Relaxed structures from a DFT study of interstitial O in a stack of amorphous HfO2 between Pt(111) electrodes

They can include metastable forms and reference structures, such as a clean host or a free molecule. Learned potentials proposed many of the starting structures, and made any amorphous part.

A periodic cell (Hf46O93Pt75), relaxed in r2SCAN:
214
Lattice="10.0476 0 0 0.3865 10.0402 0 -0.5314 -0.224 28.2501" pbc="T T T"
Pt 2.756 3.122 0.008
Pt 9.04 7.314 0.035
Pt 4.29 8.506 0.025
Pt 7.067 9.32 0.046
Pt 9.798 9.938 0.005
Pt 5.405 3.782 0.131
Pt 6.278 6.414 0.089
Pt 4.595 1.177 0.165
Pt 3.583 5.842 0.168
Pt 8.961 1.484 2.234
Pt 9.774 4.153 2.173
Pt 6.259 0.836 2.325
Pt 1.573 2.091 2.348
Pt 7.056 3.522 2.258
Pt 7.817 6.167 2.275
Pt 0.483 6.803 2.336
Pt 5.865 8.171 2.301
Pt 8.565 8.854 2.294
Pt 3.508 0.094 2.435
Pt 4.265 2.797 2.428
Pt 2.375 4.794 2.361
Pt 5.08 5.487 2.416
Pt 3.16 7.511 2.41
Pt 1.225 9.467 2.375
Pt 5.881 2.365 4.542
Pt 8.595 3.038 4.484
Pt 6.662 5.065 4.53
Pt 7.814 0.321 4.571
Pt 0.448 1.05 4.602
Pt 1.202 3.777 4.577
Pt 3.891 4.447 4.635
Pt 9.357 5.724 4.565
Pt 7.423 7.722 4.574
Pt 10.119 8.393 4.636
Pt 5.479 9.72 4.637
Pt 3.136 1.716 4.662
Pt 1.964 6.441 4.704
Pt 4.691 7.113 4.668
Pt 2.738 9.071 4.774
Pt 7.458 1.897 6.748
Pt 5.514 3.923 6.722
Pt 4.733 1.238 6.849
Pt 0.069 2.653 6.85
Pt 2.758 3.351 6.836
Pt 8.215 4.652 6.764
Pt 6.256 6.645 6.834
Pt 9.387 -0.038 6.9
Pt 3.546 6.039 6.932
Pt 8.99 7.343 6.867
Pt 7.056 9.271 6.916
Pt 2.026 0.632 6.979
Pt 0.831 5.323 7
Pt 1.581 8.002 7.119
Pt 4.342 8.696 7.072
Pt 4.351 2.814 9.001
Pt 7.117 3.461 8.963
Pt 5.237 5.467 8.999
Pt 6.32 0.884 9.132
Pt 1.649 2.28 9.133
Pt 7.845 6.269 9.094
Pt 8.969 1.519 9.232
Pt 9.709 4.222 9.226
Pt 2.412 4.935 9.192
Pt 3.227 7.655 9.284
Pt 5.954 8.265 9.315
Pt 1.287 9.702 9.349
Pt 0.438 6.966 9.379
Pt 8.615 8.935 9.355
Pt 3.646 0.291 9.491
O 5.384 4.593 10.861
O 9.247 4.239 11.237
O 2.864 4.987 11.208
O 3.244 7.667 11.318
O 5.933 7.923 11.342
O 0.919 0.002 11.418
O 9.943 6.716 11.52
O 3.664 0.774 11.688
Hf 3.884 3.111 11.787
Hf 7.203 3.94 11.787
Hf 4.647 6.249 11.848
Hf 8.996 0.641 11.891
Hf 7.92 7.729 12.055
Hf 1.374 8.038 12.052
O 5.791 2.346 12.164
Hf 0.946 4.766 12.164
O 7.478 9.828 12.192
O 1.893 2.927 12.334
O 6.976 5.913 12.423
O 8.211 2.341 12.502
O 9.609 8.839 12.944
Hf 5.345 0.459 12.973
O 4.577 4.475 13.163
O 1.931 6.408 13.282
Hf 2.065 1.025 13.361
O 0.104 1.381 13.466
O 3.883 2.053 13.747
O 4.833 7 13.698
O 2.089 8.992 13.721
O 0.036 4.397 13.922
O 7.144 4.053 13.992
O 7.67 7.699 14.095
Hf 8.734 2.702 14.467
O 4.472 9.554 14.527
O 6.358 1.192 14.609
Hf 5.38 3.083 14.69
Hf 6.486 6.072 14.652
Hf 3.207 7.593 14.655
Hf 9.309 8.763 15.089
O 8.79 0.88 15.436
O 2.01 1.23 15.414
O 0.206 7.062 15.374
Hf 0.809 5.275 15.666
O 5.11 4.709 15.756
O 2.703 5.851 15.803
O 9.873 3.322 16.136
O 7.353 2.954 16.233
O 5.449 7.115 16.187
O 7.749 6.007 16.277
Hf 3.661 0.183 16.396
O 4.783 1.964 16.513
O 7.909 8.919 16.514
O 3.161 8.306 16.573
O 0.543 9.291 16.654
Hf 7.029 0.921 16.774
Hf 0.427 1.37 16.845
Hf 4.186 5.815 17.262
Hf 8.282 4.435 17.411
O 5.742 9.599 17.566
O 0.266 5.244 17.661
Hf 6.804 7.641 17.66
O 2.034 0.417 17.779
O 8.752 1.187 17.933
Hf 1.677 8.405 18.046
O 3.264 4.135 18.14
O 6.075 4.49 18.134
Hf 4.835 2.877 18.384
O 0.973 2.685 18.557
O 2.496 6.517 18.619
O 6.537 1.659 18.777
O 5.084 6.941 18.777
O 7.836 6.21 18.905
O 4.049 1.197 19.206
O 8.382 3.756 19.255
Hf 1.461 4.625 19.329
O 0.294 8.021 19.541
O 7.386 8.605 19.471
Hf 2.107 1.342 19.675
O 2.769 8.929 19.701
Hf 8.597 1.827 19.895
Hf 5.717 0.106 19.975
O 0.231 0.547 19.994
Hf 6.613 4.748 20.139
O 4.941 3.595 20.324
Hf 3.72 7.159 20.331
Hf 8.713 7.318 20.46
O 2.286 3.061 20.761
O 0.115 5.414 20.852
O 2.639 5.489 20.997
O 7.396 0.723 21.064
O 5.072 8.61 21.205
Hf 1.243 9.073 21.24
O 5.121 5.893 21.336
O 7.332 3.273 21.362
O 9.707 2.542 21.53
O 7.67 5.848 21.557
O 2.318 0.56 21.651
O 5.012 1.114 21.653
Hf 3.809 3.985 22.005
O 0.021 7.715 22.112
O 2.628 7.777 22.093
O 7.759 8.344 22.238
Hf 8.944 4.274 22.345
Hf 6.191 7.18 22.478
Hf 6.631 1.833 22.726
Hf 1.347 6.138 22.683
O 0.103 0.101 22.81
Hf 1.143 1.934 22.757
Hf 3.893 -0.107 22.882
O 0.945 4.088 23.042
O 5.489 3.583 23.23
O 2.998 2.595 23.325
O 3.034 5.261 23.692
O 9.398 5.778 23.675
O 5.16 8.322 23.825
Hf 9.168 8.866 23.763
O 7.811 0.635 23.95
O 8.021 3.197 23.911
O 5.174 0.939 24.083
O 6.292 6.056 24.114
O 2.508 0.032 24.375
O 0.874 7.585 24.62
O 0.685 2.321 24.765
Hf 2.307 3.806 24.91
Hf 6.152 4.287 25.074
O 8.054 7.758 25.163
Hf 8.876 1.75 25.349
O -0.362 -0.12 25.49
Hf 9.375 6.183 25.604
Hf 5.836 7.637 25.594
O 4.25 3.299 25.667
Hf 1.928 8.981 25.663
Hf 5.047 1.342 25.988
O 6.811 2.257 26.029
O 0.987 4.991 25.976
O 7.973 4.768 26.05
O 3.784 8.152 26.207
O 6.235 9.508 26.312
O 5.428 5.807 26.372
Pt -0.379 2.272 28.027
Pt 7.899 4.452 28.129
Pt 0.514 4.955 28.115
Pt 1.476 0.283 28.188
Pt 7.019 1.82 28.222
Pt 1.088 7.675 28.228

A periodic cell (Hf46O93Pt75), relaxed in r2SCAN:
214
Lattice="10.0476 0 0 0.3865 10.0402 0 -0.5314 -0.224 28.2501" pbc="T T T"
Pt 9.012 7.319 0.038
Pt 7.044 9.322 0.037
Pt 9.776 9.936 0.001
Pt 4.557 1.188 0.131
Pt 5.372 3.79 0.098
Pt 3.544 5.849 0.15
Pt 6.247 6.421 0.083
Pt 8.934 1.495 2.223
Pt 7.025 3.531 2.248
Pt 9.755 4.178 2.158
Pt 3.461 0.083 2.349
Pt 6.229 0.849 2.278
Pt 1.536 2.106 2.313
Pt 7.802 6.165 2.271
Pt 0.46 6.812 2.339
Pt 5.845 8.158 2.256
Pt 8.53 8.855 2.295
Pt 4.231 2.802 2.387
Pt 2.348 4.798 2.367
Pt 5.055 5.481 2.398
Pt 3.121 7.5 2.357
Pt 1.178 9.465 2.364
Pt 7.785 0.36 4.537
Pt 5.859 2.378 4.502
Pt 8.576 3.077 4.464
Pt 6.649 5.071 4.528
Pt 5.452 9.714 4.507
Pt 0.395 1.069 4.574
Pt 3.088 1.722 4.576
Pt 1.177 3.791 4.585
Pt 3.869 4.431 4.617
Pt 9.317 5.724 4.612
Pt 4.659 7.084 4.603
Pt 7.391 7.73 4.573
Pt 10.058 8.395 4.646
Pt 1.917 6.437 4.704
Pt 2.674 9.063 4.66
Pt 4.721 1.251 6.7
Pt 7.424 1.948 6.742
Pt 5.503 3.933 6.71
Pt 1.951 0.647 6.845
Pt 0.017 2.679 6.827
Pt 2.716 3.338 6.828
Pt 6.234 6.637 6.803
Pt 4.295 8.658 6.827
Pt 7.047 9.334 6.845
Pt 9.328 -0.018 6.897
Pt 8.176 4.652 6.853
Pt 3.502 6.011 6.907
Pt 8.928 7.35 6.896
Pt 0.777 5.323 7.053
Pt 1.521 8.011 7.08
Pt 4.207 2.859 8.877
Pt 3.576 0.244 9.037
Pt 7.143 3.566 9.019
Pt 5.19 5.493 9.004
Pt 6.274 0.726 9.07
Pt 1.549 2.282 9.109
Pt 5.878 8.193 9.133
Pt 8.935 1.546 9.2
Pt 2.345 4.986 9.222
Pt 7.813 6.307 9.177
Pt 3.163 7.68 9.194
Pt 1.23 9.713 9.315
Pt 9.72 4.285 9.354
Pt 0.388 6.994 9.406
Pt 8.563 8.92 9.39
O 5.816 2.403 10.254
O 5.312 4.783 10.992
O 2.846 5.051 11.221
O 3.236 7.847 11.257
O 0.94 0.14 11.386
O 9.276 4.256 11.394
Hf 3.913 3.152 11.517
O 9.992 6.815 11.521
Hf 4.834 6.697 11.643
Hf 8.973 0.82 11.858
Hf 7.146 4.098 11.871
O 3.809 1.054 11.963
Hf 7.944 7.957 12.135
Hf 1.39 8.2 12.052
O 5.846 8.368 12.085
O 7.161 -0.031 12.22
Hf 1.004 4.915 12.233
O 6.985 6.104 12.336
O 7.904 2.365 12.587
O 2.206 3.137 12.626
O 5.371 3.232 12.872
O 9.656 8.994 12.973
Hf 5.282 0.15 13.158
O 0.124 1.694 13.265
O 1.854 6.533 13.279
Hf 2.105 1.178 13.353
O 4.643 6.434 13.609
O 2.236 9.093 13.683
O 0.145 4.462 14.013
O 7.333 4.272 14.06
O 7.762 7.733 14.161
O 3.993 1.529 14.376
Hf 8.856 2.813 14.434
O 4.669 9.07 14.545
Hf 6.523 6.111 14.641
Hf 3.223 7.51 14.633
O 6.402 0.894 14.75
Hf 5.567 2.88 14.891
Hf 9.372 8.85 15.151
O 8.93 0.937 15.377
O 1.838 1.237 15.377
O 0.33 7.169 15.467
O 5.079 4.617 15.632
Hf 0.801 5.338 15.779
O 2.719 5.794 15.835
Hf 3.683 0.25 16.168
O 7.328 2.893 16.161
O 9.818 3.396 16.212
O 5.414 7.026 16.167
O 7.742 6.019 16.316
O 3.112 8.381 16.473
O 7.981 8.897 16.577
O 4.894 1.91 16.69
Hf 7.021 0.842 16.831
O 0.526 9.365 16.779
Hf 0.439 1.403 16.899
Hf 4.237 5.671 17.264
Hf 8.254 4.414 17.415
O 5.737 9.552 17.488
Hf 6.776 7.632 17.65
O 2.152 0.495 17.74
O 0.239 5.268 17.75
O 8.733 1.243 17.931
Hf 1.761 8.426 18.015
O 6.039 4.432 18.11
O 3.267 4.047 18.172
Hf 4.83 2.793 18.525
O 0.947 2.7 18.614
O 2.544 6.492 18.592
O 5.104 6.866 18.768
O 6.555 1.607 18.853
O 7.815 6.181 18.91
O 4.086 1.124 19.349
O 8.346 3.744 19.257
Hf 1.467 4.623 19.359
O 0.34 7.987 19.535
O 7.407 8.582 19.458
Hf 2.123 1.328 19.675
O 2.797 8.921 19.693
Hf 8.612 1.821 19.908
O 0.251 0.523 19.958
Hf 5.761 0.065 20.053
Hf 6.629 4.75 20.145
Hf 3.735 7.137 20.319
O 4.975 3.586 20.398
Hf 8.746 7.294 20.432
O 2.32 3.04 20.787
O 0.121 5.396 20.861
O 2.647 5.484 21.007
O 7.446 0.711 21.112
O 5.084 8.582 21.208
Hf 1.256 9.055 21.222
O 5.129 5.888 21.347
O 7.354 3.27 21.383
O 9.741 2.539 21.524
O 7.687 5.838 21.557
O 2.329 0.543 21.652
O 5.055 1.079 21.705
Hf 3.812 3.989 22.046
O 0.032 7.703 22.102
O 2.641 7.77 22.088
O 7.772 8.336 22.221
Hf 8.964 4.263 22.35
Hf 6.213 7.165 22.478
Hf 1.358 6.142 22.704
O 0.104 0.096 22.788
Hf 6.654 1.831 22.754
Hf 1.168 1.923 22.759
Hf 3.897 -0.129 22.891
O 0.967 4.084 23.054
O 5.504 3.575 23.261
O 3.015 2.587 23.351
O 3.048 5.258 23.711
O 9.405 5.773 23.677
Hf 9.179 8.863 23.742
O 5.176 8.309 23.823
O 8.063 3.178 23.92
O 7.812 0.618 23.969
O 5.172 0.924 24.102
O 6.316 6.049 24.12
O 2.501 0.027 24.364
O 0.893 7.57 24.594
O 0.702 2.311 24.772
Hf 2.303 3.799 24.93
Hf 6.151 4.289 25.094
O 8.069 7.761 25.157
Hf 8.891 1.739 25.349
O -0.344 -0.133 25.472
Hf 9.383 6.188 25.6
Hf 5.858 7.633 25.587
O 4.258 3.304 25.694
Hf 1.93 8.966 25.65
Hf 5.056 1.339 25.989
O 6.82 2.264 26.023
O 0.988 4.997 25.969
O 7.971 4.78 26.055
O 3.796 8.149 26.182
O 6.248 9.506 26.305
O 5.414 5.813 26.366
Pt -0.413 2.279 28.022
Pt 7.871 4.461 28.117
Pt 0.473 4.961 28.119
Pt 1.439 0.291 28.168
Pt 6.986 1.828 28.213
Pt 2.19 2.917 28.231
Pt 1.052 7.679 28.182
Pt 3.728 8.286 28.235

A periodic cell (Hf46O93Pt75), relaxed in r2SCAN:
214
Lattice="10.0476 0 0 0.3865 10.0402 0 -0.5314 -0.224 28.2501" pbc="T T T"
Pt 9.005 7.322 0.033
Pt 7.034 9.326 0.03
Pt 9.768 9.941 0.007
Pt 4.546 1.19 0.13
Pt 5.356 3.793 0.084
Pt 3.54 5.846 0.148
Pt 6.235 6.425 0.081
Pt 8.922 1.505 2.243
Pt 7.007 3.549 2.232
Pt 9.735 4.175 2.193
Pt 5.824 8.181 2.249
Pt 6.216 0.868 2.271
Pt 1.526 2.117 2.335
Pt 7.788 6.176 2.274
Pt 0.445 6.818 2.332
Pt 8.516 8.87 2.28
Pt 3.45 0.113 2.368
Pt 4.22 2.823 2.387
Pt 2.331 4.809 2.365
Pt 5.044 5.504 2.403
Pt 3.116 7.519 2.351
Pt 1.171 9.483 2.364
Pt 7.766 0.383 4.522
Pt 5.839 2.404 4.5
Pt 8.552 3.093 4.484
Pt 6.628 5.079 4.533
Pt 7.362 7.732 4.53
Pt 5.43 9.751 4.508
Pt 0.384 1.109 4.61
Pt 3.068 1.763 4.606
Pt 1.152 3.822 4.604
Pt 3.852 4.462 4.615
Pt 9.316 5.757 4.6
Pt 4.641 7.121 4.612
Pt 10.041 8.427 4.612
Pt 1.918 6.476 4.688
Pt 2.656 9.12 4.668
Pt 4.685 1.29 6.715
Pt 7.407 1.983 6.736
Pt 5.476 3.97 6.721
Pt 2.697 3.396 6.84
Pt 8.16 4.687 6.821
Pt 6.189 6.664 6.815
Pt 8.903 7.386 6.843
Pt 4.256 8.707 6.842
Pt 6.989 9.345 6.754
Pt 9.301 0.034 6.868
Pt 1.927 0.73 6.92
Pt 0.013 2.734 6.907
Pt 3.492 6.047 6.911
Pt 1.518 8.069 7.019
Pt 0.779 5.395 7.058
Pt 4.31 2.843 8.931
Pt 3.574 0.284 9.099
Pt 6.217 0.902 9.069
Pt 7.022 3.505 9.066
Pt 5.15 5.489 9.066
Pt 7.714 6.328 9.104
Pt 5.84 8.303 9.134
Pt 8.859 1.582 9.237
Pt 1.559 2.393 9.187
Pt 2.344 5.063 9.226
Pt 3.13 7.714 9.184
Pt 8.465 9.012 9.183
Pt 1.184 9.762 9.236
Pt 9.604 4.319 9.307
Pt 0.286 7.036 9.322
O 5.31 4.71 11.073
O 1.729 2.704 11.154
O 2.877 5.076 11.243
O 3.183 7.822 11.235
O 0.813 -0.013 11.273
O 9.705 7.141 11.339
O 9.302 4.373 11.354
Hf 3.829 3.14 11.568
Hf 4.789 6.668 11.653
Hf 9.005 0.814 11.877
Hf 7.205 4.115 11.87
O 3.751 0.999 11.984
O 5.804 8.371 12.032
O 7.157 -0.009 12.14
Hf 1.322 8.101 12.055
Hf 7.918 7.971 12.182
Hf 1.138 4.536 12.281
O 6.96 6.112 12.36
O 8.03 2.412 12.566
O 5.49 2.896 12.741
Hf 5.277 0.161 13.14
O 9.635 9.031 13.052
O 2.561 3.329 13.238
O 1.762 6.439 13.212
O 0.194 1.728 13.273
Hf 2.142 1.211 13.386
O 4.602 6.424 13.616
O 2.209 9.074 13.64
O 7.248 4.228 14.04
O 0.052 4.444 14.012
O 7.734 7.741 14.184
O 4.04 1.442 14.413
Hf 8.834 2.793 14.465
O 4.665 9.025 14.531
Hf 6.505 6.09 14.649
Hf 3.155 7.501 14.6
O 6.462 0.883 14.731
Hf 5.571 2.848 14.84
Hf 9.381 8.837 15.173
O 8.97 0.918 15.381
O 1.878 1.167 15.406
O 0.393 7.18 15.45
O 5.078 4.589 15.607
Hf 0.798 5.32 15.741
O 2.717 5.775 15.816
O 7.345 2.885 16.145
Hf 3.711 0.197 16.171
O 9.848 3.367 16.218
O 5.45 6.998 16.196
O 7.787 5.976 16.279
O 3.118 8.34 16.462
O 7.985 8.889 16.6
O 4.947 1.873 16.678
Hf 7.031 0.836 16.829
O 0.523 9.349 16.814
Hf 0.465 1.381 16.905
Hf 4.235 5.66 17.24
Hf 8.279 4.393 17.415
O 5.747 9.524 17.528
O 0.264 5.257 17.73
Hf 6.796 7.612 17.665
O 2.168 0.457 17.757
O 8.745 1.254 17.927
Hf 1.778 8.408 18.017
O 6.071 4.409 18.095
O 3.283 4.032 18.159
Hf 4.849 2.783 18.499
O 0.974 2.686 18.612
O 2.561 6.474 18.588
O 5.125 6.816 18.786
O 6.572 1.597 18.856
O 7.844 6.17 18.895
O 4.1 1.126 19.343
O 8.368 3.741 19.269
Hf 1.48 4.613 19.343
O 0.358 7.975 19.54
O 7.417 8.561 19.477
Hf 2.14 1.316 19.678
O 2.814 8.9 19.702
Hf 8.618 1.811 19.908
Hf 5.768 0.053 20.043
O 0.262 0.519 19.966
Hf 6.629 4.747 20.131
Hf 3.749 7.118 20.318
O 4.977 3.583 20.379
Hf 8.764 7.282 20.434
O 2.322 3.027 20.799
O 0.13 5.389 20.86
O 2.653 5.472 21.001
O 7.452 0.701 21.111
O 5.097 8.568 21.209
Hf 1.27 9.045 21.224
O 7.349 3.268 21.381
O 5.132 5.868 21.365
O 9.736 2.529 21.535
O 7.691 5.834 21.546
O 2.341 0.533 21.655
O 5.06 1.069 21.701
Hf 3.824 3.98 22.037
O 0.042 7.698 22.104
O 2.651 7.756 22.093
O 7.784 8.329 22.236
Hf 8.964 4.258 22.345
Hf 6.223 7.158 22.477
Hf 6.659 1.825 22.746
Hf 1.365 6.13 22.691
O 0.119 0.086 22.795
Hf 1.176 1.918 22.756
Hf 3.908 -0.141 22.888
O 0.967 4.078 23.056
O 5.506 3.565 23.261
O 3.02 2.586 23.357
O 3.049 5.254 23.709
O 9.406 5.77 23.673
Hf 9.188 8.86 23.744
O 5.184 8.298 23.825
O 8.052 3.186 23.928
O 7.827 0.623 23.967
O 5.182 0.917 24.099
O 6.331 6.042 24.12
O 2.514 0.026 24.366
O 0.89 7.572 24.605
O 0.704 2.308 24.771
Hf 2.307 3.799 24.924
Hf 6.169 4.281 25.086
O 8.07 7.76 25.165
Hf 8.895 1.741 25.35
O -0.341 -0.129 25.485
Hf 9.385 6.181 25.594
Hf 5.871 7.628 25.586
Hf 1.936 8.968 25.647
O 4.269 3.306 25.7
Hf 5.055 1.338 25.982
O 6.825 2.253 26.035
O 0.985 4.987 25.976
O 7.982 4.773 26.066
O 3.796 8.149 26.183
O 6.244 9.506 26.302
O 5.43 5.809 26.365
Pt -0.423 2.284 28.045
Pt 7.861 4.464 28.139
Pt 0.473 4.97 28.127
Pt 1.433 0.294 28.173
Pt 6.973 1.829 28.218
Pt 2.177 2.917 28.233
Pt 1.048 7.683 28.194
Pt 3.723 8.283 28.234

A periodic cell (Hf46O93Pt75), relaxed in r2SCAN:
214
Lattice="10.0476 0 0 0.3865 10.0402 0 -0.5314 -0.224 28.2501" pbc="T T T"
Pt 8.974 7.32 0.015
Pt 7.01 9.315 0.025
Pt 4.499 1.166 0.08
Pt 3.51 5.848 0.108
Pt 6.203 6.41 0.059
Pt 6.162 0.852 2.237
Pt 8.854 1.489 2.22
Pt 6.947 3.552 2.165
Pt 9.674 4.156 2.164
Pt 5.779 8.155 2.24
Pt 3.405 0.081 2.318
Pt 1.471 2.094 2.282
Pt 4.175 2.807 2.32
Pt 2.283 4.786 2.302
Pt 7.737 6.176 2.251
Pt 0.391 6.801 2.308
Pt 3.062 7.491 2.328
Pt 8.465 8.85 2.287
Pt 1.116 9.458 2.342
Pt 5 5.483 2.352
Pt 5.777 2.393 4.446
Pt 7.703 0.359 4.51
Pt 0.307 1.077 4.543
Pt 3.019 1.726 4.521
Pt 8.455 3.073 4.452
Pt 1.074 3.787 4.514
Pt 6.548 5.058 4.511
Pt 5.378 9.719 4.472
Pt 3.798 4.439 4.551
Pt 9.229 5.733 4.56
Pt 1.853 6.435 4.635
Pt 4.586 7.088 4.595
Pt 7.306 7.706 4.552
Pt 9.986 8.396 4.623
Pt 2.612 9.063 4.629
Pt 4.616 1.251 6.656
Pt 7.315 1.96 6.716
Pt 2.62 3.333 6.719
Pt 5.406 3.937 6.707
Pt 1.866 0.657 6.785
Pt 9.936 2.696 6.808
Pt 8.057 4.673 6.809
Pt 6.136 6.625 6.815
Pt 4.223 8.66 6.835
Pt 6.955 9.315 6.759
Pt 9.235 -0.007 6.863
Pt 0.668 5.351 6.914
Pt 3.425 5.997 6.852
Pt 8.843 7.361 6.885
Pt 1.46 8.013 7.018
Pt 4.329 2.912 8.819
Pt 3.514 0.13 8.99
Pt 6.176 0.835 9.013
Pt 1.303 2.327 8.951
Pt 2.235 4.933 9.021
Pt 6.961 3.49 9.118
Pt 5.117 5.508 9.088
Pt 5.828 8.231 9.116
Pt 8.759 1.534 9.219
Pt 9.51 4.306 9.237
Pt 7.709 6.318 9.164
Pt 3.092 7.577 9.162
Pt 1.112 9.697 9.198
Pt 0.299 7.004 9.337
Pt 8.45 8.947 9.364
O 2.969 1.923 10.056
O 2.502 4.675 11
O 0.885 0.047 11.249
O 5.154 4.739 11.232
O 3.23 7.655 11.236
O 9.255 4.317 11.305
O 10.011 6.844 11.523
Hf 3.82 3.069 11.604
Hf 4.986 6.781 11.631
Hf 9.044 0.836 11.864
Hf 7.147 4.083 11.864
Hf 1.435 8.197 12.052
O 7.239 0.026 12.239
O 3.76 0.949 12.159
Hf 0.932 4.964 12.245
Hf 8.004 7.997 12.174
O 5.921 8.444 12.152
O 7.053 6.123 12.287
O 8.078 2.44 12.578
O 5.528 2.797 12.749
O 2.337 3.209 12.925
O 9.709 8.998 13.008
Hf 5.354 0.243 13.21
O 0.214 1.665 13.294
O 1.885 6.501 13.287
Hf 2.18 1.194 13.52
O 4.707 6.495 13.609
O 2.278 9.083 13.676
O 7.238 4.248 14.04
O 0.059 4.48 14.016
O 7.805 7.728 14.179
O 4.053 1.571 14.527
Hf 8.877 2.797 14.465
Hf 3.28 7.532 14.645
O 4.713 9.13 14.606
Hf 6.547 6.12 14.665
O 6.516 0.936 14.79
Hf 5.628 2.888 14.891
Hf 9.411 8.85 15.182
O 9.006 0.938 15.415
O 1.909 1.189 15.495
O 0.356 7.162 15.477
O 5.092 4.62 15.626
Hf 0.849 5.332 15.759
O 2.76 5.817 15.843
O 7.408 2.928 16.174
O -0.142 3.381 16.223
O 5.455 7.032 16.188
Hf 3.755 0.245 16.26
O 7.781 6.009 16.319
O 3.16 8.379 16.502
O 7.996 8.907 16.587
O 5.036 1.9 16.738
O 0.55 9.348 16.822
Hf 7.069 0.862 16.87
Hf 0.472 1.399 16.957
Hf 4.269 5.673 17.277
Hf 8.328 4.426 17.434
O 5.788 9.547 17.588
O 0.295 5.276 17.741
Hf 6.826 7.622 17.68
O 2.173 0.47 17.805
O 8.767 1.245 17.97
Hf 1.805 8.421 18.04
O 6.077 4.439 18.12
O 3.304 4.041 18.173
Hf 4.871 2.806 18.549
O 0.982 2.708 18.65
O 2.592 6.482 18.614
O 5.15 6.857 18.791
O 6.602 1.626 18.899
O 7.87 6.176 18.915
O 4.116 1.133 19.349
O 8.387 3.745 19.273
Hf 1.505 4.635 19.379
O 7.465 8.572 19.476
O 0.39 7.979 19.556
Hf 2.159 1.341 19.711
O 2.842 8.907 19.727
Hf 8.645 1.824 19.947
Hf 5.798 0.055 20.038
O 0.287 0.524 19.981
Hf 6.669 4.746 20.153
Hf 3.777 7.134 20.341
O 5.012 3.592 20.421
Hf 8.797 7.286 20.45
O 2.365 3.058 20.812
O 0.152 5.391 20.866
O 2.674 5.5 21.038
O 7.482 0.695 21.131
O 5.134 8.57 21.211
Hf 1.299 9.056 21.238
O 7.394 3.261 21.392
O 5.163 5.879 21.371
O -0.261 2.539 21.55
O 7.723 5.831 21.562
O 2.364 0.555 21.67
O 5.084 1.063 21.697
Hf 3.844 4.002 22.071
O 0.078 7.703 22.113
O 2.694 7.788 22.126
O 7.819 8.326 22.223
Hf 9.001 4.263 22.368
Hf 6.259 7.158 22.484
Hf 1.396 6.152 22.742
O 0.143 0.098 22.803
Hf 6.677 1.82 22.754
Hf 1.207 1.925 22.793
Hf 3.93 -0.154 22.879
O 0.996 4.093 23.081
O 5.533 3.564 23.274
O 3.046 2.607 23.387
O 3.078 5.267 23.747
O 9.428 5.786 23.68
Hf 9.21 8.867 23.743
O 5.209 8.295 23.823
O 8.096 3.175 23.929
O 7.835 0.613 23.97
O 5.196 0.912 24.086
O 6.361 6.038 24.12
O 2.543 0.039 24.366
O 0.925 7.567 24.596
O 0.731 2.31 24.795
Hf 2.323 3.804 24.963
Hf 6.184 4.28 25.099
O 8.084 7.773 25.15
Hf 8.912 1.734 25.353
O -0.318 -0.135 25.466
Hf 9.388 6.201 25.605
Hf 5.884 7.617 25.581
Hf 1.961 8.97 25.64
O 4.295 3.312 25.739
Hf 5.067 1.315 25.97
O 6.834 2.248 26.009
O 0.976 4.992 25.968
O 7.985 4.79 26.056
O 3.808 8.134 26.165
O 5.409 5.801 26.341
O 6.254 9.495 26.291
Pt 9.586 2.277 28.025
Pt 7.828 4.461 28.124
Pt 0.448 4.96 28.101
Pt 1.388 0.277 28.152
Pt 6.949 1.817 28.189
Pt 2.135 2.897 28.175
Pt 4.768 3.537 28.242
Pt 1.013 7.672 28.162
Pt 3.695 8.276 28.215
Pt 9.2 9.706 28.247
